Relaxed structures: In0.125Ga0.875As/In0.625Al0.125Ga0.25As0.375P0.625 on In0.125Al0.875As(001)

Each layer is strained to the substrate's lattice, and an alloy is one quasirandom cell.

Bulk In0.625Al0.125Ga0.25As0.375P0.625, strained in its (001) plane (2 Al, 6 As, 4 Ga, 10 In and 10 P atoms), relaxed in r2SCAN+rVV10:
32
Lattice="8.0865 0 0 0 8.0865 0 0 0 11.7448" pbc="T T T"
In 8.042 -0.001 0.684
Ga 0.001 4.03 0.716
Ga 4.045 4.064 0.699
Al 4.089 8.053 0.667
P 2.023 4.04 1.998
P 6.065 4.043 1.998
As 2.134 0.008 2.115
P 5.949 0.007 2.109
In 6.065 6.032 3.55
In 6.023 2.065 3.605
In 2.016 5.984 3.599
In 2.061 2.111 3.657
P 8.07 2.038 5.112
P 8.068 6.051 5.066
P 4.061 2.153 5.229
As 4.059 5.953 5.183
In 4.045 0.03 6.622
In 8.035 4.073 6.63
In 8.084 8.06 6.587
Ga 4.093 4.034 6.662
As 2.122 4.115 8.097
P 5.957 4.129 8.102
As 2.016 8.004 8.223
As 6.071 8.004 8.226
In 6.032 2.107 9.627
Ga 2.104 6.017 9.63
Al 5.984 5.979 9.582
In 2.056 2.058 9.681
As 8.075 5.936 10.92
P 4.062 6.042 11.038
P 8.072 2.138 11.095
P 4.063 2.027 11.206

A superlattice of the two layers (3 Al, 32 As, 26 Ga, 19 In and 16 P atoms), relaxed in r2SCAN:
96
Lattice="8.0865 0 0 0 8.0865 0 0 0 34.705" pbc="T T T"
Ga 4.015 0.027 0.737
Ga 0.007 4.05 0.678
In 0.022 8.078 0.65
Ga 4.03 4.006 0.77
As 6.085 4.122 2.09
As 5.991 8.001 2.139
As 2.087 0.014 2.235
As 1.998 4.03 2.166
Ga 2.021 2.037 3.621
In 6.069 2.031 3.611
Ga 2.028 6.05 3.59
Ga 6.055 6.052 3.586
As 4.042 6.051 5.009
As 8.085 6.065 5
As 0.091 2.018 5.107
As 3.956 2.027 5.098
Ga 0.017 4.063 6.45
Ga 4.03 4.058 6.437
Ga 4.028 8.066 6.444
Ga 0.017 8.063 6.452
As 6.051 4.045 7.823
As 2.039 4.058 7.846
As 6.065 8.084 7.841
As 2.024 8.071 7.864
Ga 2.037 2.032 9.242
Ga 6.053 2.033 9.241
Ga 2.037 6.055 9.242
Ga 6.051 6.054 9.239
As 0.004 2.105 10.612
As 0.014 5.985 10.588
As 4.045 2.01 10.679
As 4.031 6.077 10.654
Ga 4.031 4.061 12.044
Ga 0.028 4.062 12.077
In 0.023 8.074 12.114
Ga 4.03 8.068 12.1
As 6.054 4.135 13.409
As 2.053 4.05 13.507
As 2.126 0.004 13.639
As 5.969 7.987 13.559
Ga 2.078 2.067 14.978
In 6.028 2.069 14.964
Ga 2.066 6.031 14.984
Ga 6.031 6.009 14.972
As 0 5.975 16.327
As 0.099 2.118 16.382
As 4.053 6.042 16.45
As 3.962 2.041 16.523
Ga 0.023 4.05 17.845
Ga 4.029 4.055 17.898
Al 4.069 8.077 17.864
In 8.076 8.084 17.861
P 6.084 4.028 19.141
P 2.009 4.051 19.186
As 2.136 0.012 19.327
P 5.963 0.032 19.26
In 6.065 6.034 20.687
In 2.047 2.125 20.844
In 6.038 2.074 20.778
In 2.012 5.984 20.797
P 8.05 6.052 22.234
P 8.066 2.043 22.302
As 4.074 5.955 22.346
P 4.066 2.161 22.392
In 4.049 0.036 23.782
Ga 4.097 4.037 23.828
In 8.032 4.082 23.809
In 8.079 8.057 23.758
As 2.126 4.117 25.263
P 5.952 4.131 25.273
As 2.018 8.003 25.384
As 6.067 8.004 25.393
Al 5.979 5.981 26.747
In 2.053 2.056 26.846
In 6.029 2.107 26.79
Ga 2.105 6.02 26.795
As 8.07 5.929 28.078
P 4.062 6.046 28.199
P 8.065 2.143 28.259
P 4.064 2.019 28.37
Ga 8.08 4.03 29.632
Ga 4.047 4.063 29.592
Al 4.094 8.05 29.584
In 8.026 8.081 29.573
P 2.037 4.036 30.89
P 6.043 4.049 30.914
As 2.112 0.003 30.994
P 5.957 8.076 31.031
In 2.063 2.099 32.533
In 6.008 2.063 32.506
In 2.012 5.984 32.477
In 6.05 6.02 32.498
P 8.075 2.134 33.986
P 0.005 5.949 33.98
P 4.042 2.037 34.135
As 4.013 6.042 34.113
